Relaxed structures from a DFT study of Si at the Σ13 (510)[001] symmetric tilt grain boundary in bcc Mo

They can include metastable forms and reference structures, such as a clean host or a free molecule. Learned potentials proposed many of the starting structures, and made any amorphous part.

A slab (126 Mo and 1 Si atoms), relaxed in r2SCAN with the first 18 atoms held:
127
Lattice="4.7262 8.0329 0 -4.7262 8.0329 0 0 0 38.15" pbc="T T F"
Mo -0.001 0.581 16.855
Mo -1.576 8.614 16.855
Mo 1.574 8.614 16.855
Mo -0.001 3.778 17.191
Mo -1.576 11.811 17.191
Mo 1.574 11.811 17.191
Mo -3.152 6.834 18.464
Mo -0.001 6.834 18.464
Mo 3.15 6.834 18.464
Mo -3.152 9.975 18.459
Mo -0.001 9.975 18.459
Mo 3.15 9.975 18.459
Mo -0.001 3.777 19.731
Mo -1.576 11.81 19.731
Mo 1.574 11.81 19.731
Mo -0.001 0.579 20.065
Mo -1.576 8.612 20.065
Mo 1.574 8.612 20.065
Mo -1.576 4.217 6.505
Mo 1.575 4.218 6.505
Mo -0.001 12.251 6.505
Mo -1.576 7.395 7.108
Mo 1.575 7.393 7.107
Mo -0.002 15.428 7.107
Mo -0.001 2.526 7.526
Mo -1.576 10.559 7.526
Mo 1.575 10.559 7.526
Mo -3.152 5.577 8.118
Mo -0.001 5.577 8.118
Mo 3.15 5.577 8.118
Mo -3.152 8.632 8.733
Mo -0.001 8.632 8.733
Mo 3.15 8.632 8.733
Mo -1.576 3.689 9.406
Mo 1.575 3.689 9.406
Mo -0.001 11.722 9.406
Mo -1.576 6.793 10.054
Mo 1.575 6.793 10.054
Mo -0.001 14.826 10.054
Mo -0.001 1.839 10.616
Mo -1.576 9.872 10.616
Mo 1.575 9.872 10.616
Mo -0.001 4.946 11.225
Mo -1.576 12.979 11.225
Mo 1.574 12.979 11.225
Mo -3.152 8.027 11.87
Mo -0.001 8.027 11.87
Mo 3.15 8.027 11.87
Mo -1.576 3.086 12.463
Mo 1.574 3.086 12.463
Mo -0.001 11.119 12.463
Mo -1.576 6.179 13.14
Mo 1.574 6.179 13.14
Mo -0.001 14.212 13.14
Mo -0.001 1.227 13.718
Mo -1.576 9.26 13.718
Mo 1.575 9.26 13.718
Mo -0.001 4.349 14.279
Mo -1.576 12.382 14.279
Mo 1.575 12.382 14.279
Mo -3.152 7.411 15.007
Mo -0.001 7.411 15.007
Mo 3.15 7.411 15.007
Mo -3.152 10.495 15.478
Mo -0.001 10.495 15.478
Mo 3.15 10.495 15.478
Mo -1.576 5.632 16.269
Mo 1.574 5.632 16.269
Mo -0.001 13.665 16.268
Mo -1.576 5.631 20.656
Mo 1.574 5.631 20.656
Mo -0.001 13.664 20.658
Mo -3.152 10.499 21.436
Mo -0.001 10.498 21.438
Mo 3.15 10.499 21.436
Mo -3.152 7.412 21.91
Mo -0.001 7.412 21.911
Mo 3.15 7.412 21.91
Mo -0.001 4.35 22.641
Mo -1.577 12.383 22.639
Mo 1.575 12.383 22.639
Mo -0.001 1.229 23.198
Mo -1.577 9.262 23.198
Mo 1.575 9.262 23.198
Mo -1.576 6.185 23.792
Mo 1.574 6.185 23.792
Mo -0.001 14.22 23.794
Mo -1.574 3.097 24.462
Mo 1.572 3.097 24.462
Mo -0.001 11.13 24.464
Mo -3.151 8.033 25.039
Mo -0.001 8.03 25.038
Mo 3.149 8.033 25.039
Mo -0.001 4.951 25.683
Mo -1.577 12.983 25.679
Mo 1.575 12.983 25.679
Mo -0.001 1.862 26.303
Mo -1.576 9.892 26.304
Mo 1.574 9.892 26.304
Mo -1.576 6.805 26.913
Mo 1.574 6.805 26.913
Mo -0.001 14.844 26.912
Mo -1.588 3.713 27.545
Mo 1.586 3.713 27.545
Mo -0.001 11.742 27.535
Mo -3.141 8.652 28.123
Mo -0.001 8.651 28.111
Mo 3.139 8.652 28.123
Mo -0.001 5.548 28.742
Mo -3.161 5.555 28.733
Mo 3.159 5.555 28.733
Mo -0.001 2.455 29.406
Mo -1.555 10.485 29.433
Mo 1.553 10.485 29.434
Mo -1.56 7.418 30.045
Mo 1.558 7.418 30.046
Mo -0.001 15.478 30.034
Mo -1.623 4.368 30.618
Mo 1.621 4.368 30.618
Mo -0.001 12.451 30.588
Mo -0.001 9.189 31.078
Mo -3.188 9.322 31.123
Mo 3.186 9.323 31.123
Mo -3.141 6.206 31.645
Mo 3.14 6.205 31.645
Mo -0.001 5.963 31.697
Si -0.001 3.078 32.093

A slab (125 Mo and 1 Si atoms), relaxed in r2SCAN with the first 18 atoms held:
126
Lattice="4.7262 8.0329 0 -4.7262 8.0329 0 0 0 38.15" pbc="T T F"
Mo -0.001 0.581 16.855
Mo -1.576 8.614 16.855
Mo 1.574 8.614 16.855
Mo -0.001 3.778 17.191
Mo -1.576 11.811 17.191
Mo 1.574 11.811 17.191
Mo -3.152 6.834 18.464
Mo -0.001 6.834 18.464
Mo 3.15 6.834 18.464
Mo -3.152 9.975 18.459
Mo -0.001 9.975 18.459
Mo 3.15 9.975 18.459
Mo -0.001 3.777 19.731
Mo -1.576 11.81 19.731
Mo 1.574 11.81 19.731
Mo -0.001 0.579 20.065
Mo -1.576 8.612 20.065
Mo 1.574 8.612 20.065
Mo -1.577 4.214 6.505
Mo 1.573 4.215 6.505
Mo -0.002 12.247 6.505
Mo -1.577 7.393 7.107
Mo 1.574 7.39 7.107
Mo -0.003 15.425 7.107
Mo -0.002 2.523 7.527
Mo -1.578 10.556 7.527
Mo 1.573 10.557 7.526
Mo -3.153 5.575 8.118
Mo -0.002 5.575 8.118
Mo 3.149 5.575 8.118
Mo -3.153 8.629 8.733
Mo -0.002 8.629 8.733
Mo 3.149 8.629 8.733
Mo -1.577 3.687 9.406
Mo 1.573 3.687 9.406
Mo -0.002 11.72 9.407
Mo -1.577 6.791 10.054
Mo 1.574 6.791 10.054
Mo -0.002 14.824 10.054
Mo -0.002 1.836 10.616
Mo -1.577 9.869 10.616
Mo 1.573 9.87 10.616
Mo -0.002 4.944 11.225
Mo -1.577 12.977 11.225
Mo 1.574 12.977 11.225
Mo -3.153 8.026 11.87
Mo -0.002 8.026 11.87
Mo 3.149 8.026 11.87
Mo -1.577 3.085 12.463
Mo 1.574 3.085 12.463
Mo -0.002 11.118 12.464
Mo -1.577 6.178 13.14
Mo 1.574 6.178 13.14
Mo -0.002 14.211 13.14
Mo -0.002 1.225 13.718
Mo -1.577 9.258 13.718
Mo 1.574 9.258 13.718
Mo -0.002 4.347 14.279
Mo -1.577 12.38 14.279
Mo 1.574 12.38 14.279
Mo -3.152 7.411 15.007
Mo -0.001 7.41 15.007
Mo 3.149 7.411 15.007
Mo -3.152 10.494 15.478
Mo -0.001 10.494 15.479
Mo 3.149 10.494 15.478
Mo -1.576 5.631 16.269
Mo 1.574 5.631 16.269
Mo -0.001 13.664 16.268
Mo -1.576 5.63 20.657
Mo 1.574 5.63 20.657
Mo -0.001 13.665 20.654
Mo -3.152 10.498 21.437
Mo -0.001 10.498 21.437
Mo 3.15 10.498 21.437
Mo -3.152 7.411 21.913
Mo -0.001 7.41 21.908
Mo 3.15 7.411 21.913
Mo -0.001 4.35 22.644
Mo -1.577 12.382 22.639
Mo 1.574 12.382 22.639
Mo -0.001 1.227 23.19
Mo -1.577 9.259 23.2
Mo 1.575 9.259 23.2
Mo -1.576 6.182 23.797
Mo 1.573 6.182 23.797
Mo -0.001 14.215 23.792
Mo -1.577 3.094 24.46
Mo 1.574 3.094 24.46
Mo -0.001 11.13 24.463
Mo -3.151 8.027 25.038
Mo -0.001 8.026 25.03
Mo 3.148 8.027 25.038
Mo -0.001 4.953 25.7
Mo -1.578 12.979 25.683
Mo 1.575 12.979 25.683
Mo -0.001 1.861 26.292
Mo -1.577 9.887 26.302
Mo 1.575 9.887 26.303
Mo -1.575 6.795 26.917
Mo 1.572 6.795 26.917
Mo -0.001 14.831 26.917
Mo -1.582 3.705 27.533
Mo 1.579 3.705 27.533
Mo -0.001 11.731 27.548
Mo -3.156 8.648 28.101
Mo -0.002 8.641 28.093
Mo 3.153 8.648 28.101
Mo -3.156 5.541 28.751
Mo -0.002 5.548 28.798
Mo 3.153 5.541 28.751
Mo -0.002 2.436 29.426
Mo -1.564 10.487 29.428
Mo 1.561 10.487 29.429
Mo -1.597 7.457 30.013
Mo 1.594 7.458 30.012
Mo -0.002 15.453 30.067
Mo -1.613 4.359 30.576
Mo 1.61 4.359 30.576
Mo -0.002 12.419 30.64
Mo -3.181 9.286 31.042
Mo 3.178 9.286 31.042
Mo -0.001 9.216 31.054
Si -0.001 6.11 31.552
Mo -3.139 6.09 31.657
Mo 3.135 6.089 31.657

A slab (126 Mo and 1 Si atoms), relaxed in r2SCAN with the first 18 atoms held:
127
Lattice="4.7262 8.0329 0 -4.7262 8.0329 0 0 0 38.15" pbc="T T F"
Mo -0.001 0.581 16.855
Mo -1.576 8.614 16.855
Mo 1.574 8.614 16.855
Mo -0.001 3.778 17.191
Mo -1.576 11.811 17.191
Mo 1.574 11.811 17.191
Mo -3.152 6.834 18.464
Mo -0.001 6.834 18.464
Mo 3.15 6.834 18.464
Mo -3.152 9.975 18.459
Mo -0.001 9.975 18.459
Mo 3.15 9.975 18.459
Mo -0.001 3.777 19.731
Mo -1.576 11.81 19.731
Mo 1.574 11.81 19.731
Mo -0.001 0.579 20.065
Mo -1.576 8.612 20.065
Mo 1.574 8.612 20.065
Mo -1.574 4.222 6.507
Mo 1.576 4.223 6.507
Mo 0.001 12.255 6.507
Mo -1.573 7.401 7.109
Mo 1.576 7.397 7.109
Mo -0.001 15.433 7.109
Mo 0.001 2.531 7.529
Mo -1.574 10.564 7.529
Mo 1.576 10.564 7.529
Mo -3.15 5.582 8.12
Mo 0.001 5.582 8.12
Mo 3.152 5.582 8.12
Mo -3.15 8.637 8.735
Mo 0.001 8.637 8.735
Mo 3.152 8.637 8.735
Mo -1.575 3.694 9.409
Mo 1.576 3.694 9.409
Mo 0.001 11.727 9.409
Mo -1.575 6.797 10.055
Mo 1.576 6.798 10.056
Mo 0 14.83 10.055
Mo 0 1.843 10.617
Mo -1.575 9.876 10.617
Mo 1.576 9.876 10.617
Mo 0 4.95 11.227
Mo -1.575 12.983 11.227
Mo 1.576 12.983 11.227
Mo -3.151 8.031 11.871
Mo 0 8.031 11.871
Mo 3.151 8.031 11.871
Mo -1.575 3.09 12.465
Mo 1.575 3.09 12.465
Mo 0 11.123 12.465
Mo -1.575 6.182 13.141
Mo 1.575 6.182 13.141
Mo 0 14.215 13.141
Mo 0 1.229 13.719
Mo -1.575 9.262 13.719
Mo 1.575 9.262 13.719
Mo 0 4.351 14.28
Mo -1.575 12.383 14.28
Mo 1.575 12.383 14.28
Mo -3.151 7.413 15.007
Mo 0 7.413 15.008
Mo 3.15 7.413 15.007
Mo -3.151 10.496 15.479
Mo 0 10.496 15.479
Mo 3.15 10.496 15.479
Mo -1.576 5.632 16.27
Mo 1.575 5.632 16.27
Mo -0.001 13.665 16.27
Mo -1.577 5.631 20.656
Mo 1.575 5.631 20.656
Mo -0.001 13.663 20.656
Mo -3.152 10.5 21.436
Mo -0.001 10.499 21.439
Mo 3.15 10.5 21.436
Mo -3.151 7.413 21.91
Mo -0.001 7.412 21.909
Mo 3.15 7.413 21.91
Mo -0.001 4.352 22.639
Mo -1.576 12.385 22.639
Mo 1.575 12.385 22.639
Mo -0.001 1.23 23.2
Mo -1.576 9.263 23.195
Mo 1.575 9.262 23.195
Mo -1.577 6.188 23.795
Mo 1.575 6.188 23.795
Mo -0.001 14.22 23.793
Mo -1.575 3.1 24.46
Mo 1.574 3.1 24.46
Mo 0 11.135 24.467
Mo -3.151 8.034 25.037
Mo -0.001 8.032 25.031
Mo 3.15 8.034 25.037
Mo 0 4.95 25.68
Mo -1.577 12.988 25.68
Mo 1.576 12.988 25.68
Mo 0 1.855 26.303
Mo -1.575 9.893 26.293
Mo 1.574 9.893 26.293
Mo -1.573 6.806 26.917
Mo 1.573 6.806 26.918
Mo 0 14.832 26.912
Mo -1.577 3.708 27.535
Mo 1.576 3.708 27.534
Mo 0 11.745 27.546
Mo -3.144 8.661 28.116
Mo 0 8.663 28.103
Mo 3.144 8.661 28.117
Mo 0 5.547 28.738
Mo -3.134 5.549 28.755
Mo 3.133 5.549 28.755
Mo 0 2.462 29.43
Mo -1.565 10.502 29.416
Mo 1.564 10.502 29.417
Mo -1.57 7.433 30.037
Mo 1.57 7.433 30.038
Mo 0 15.456 29.982
Mo -1.557 4.358 30.604
Mo 1.557 4.358 30.603
Mo 0 12.441 30.629
Mo -0.002 9.341 31.04
Mo -3.149 9.233 31.114
Mo 3.149 9.234 31.114
Mo 0 6.043 31.646
Mo -3.137 6.129 31.693
Mo 3.137 6.129 31.693
Si 0 15.943 32.584
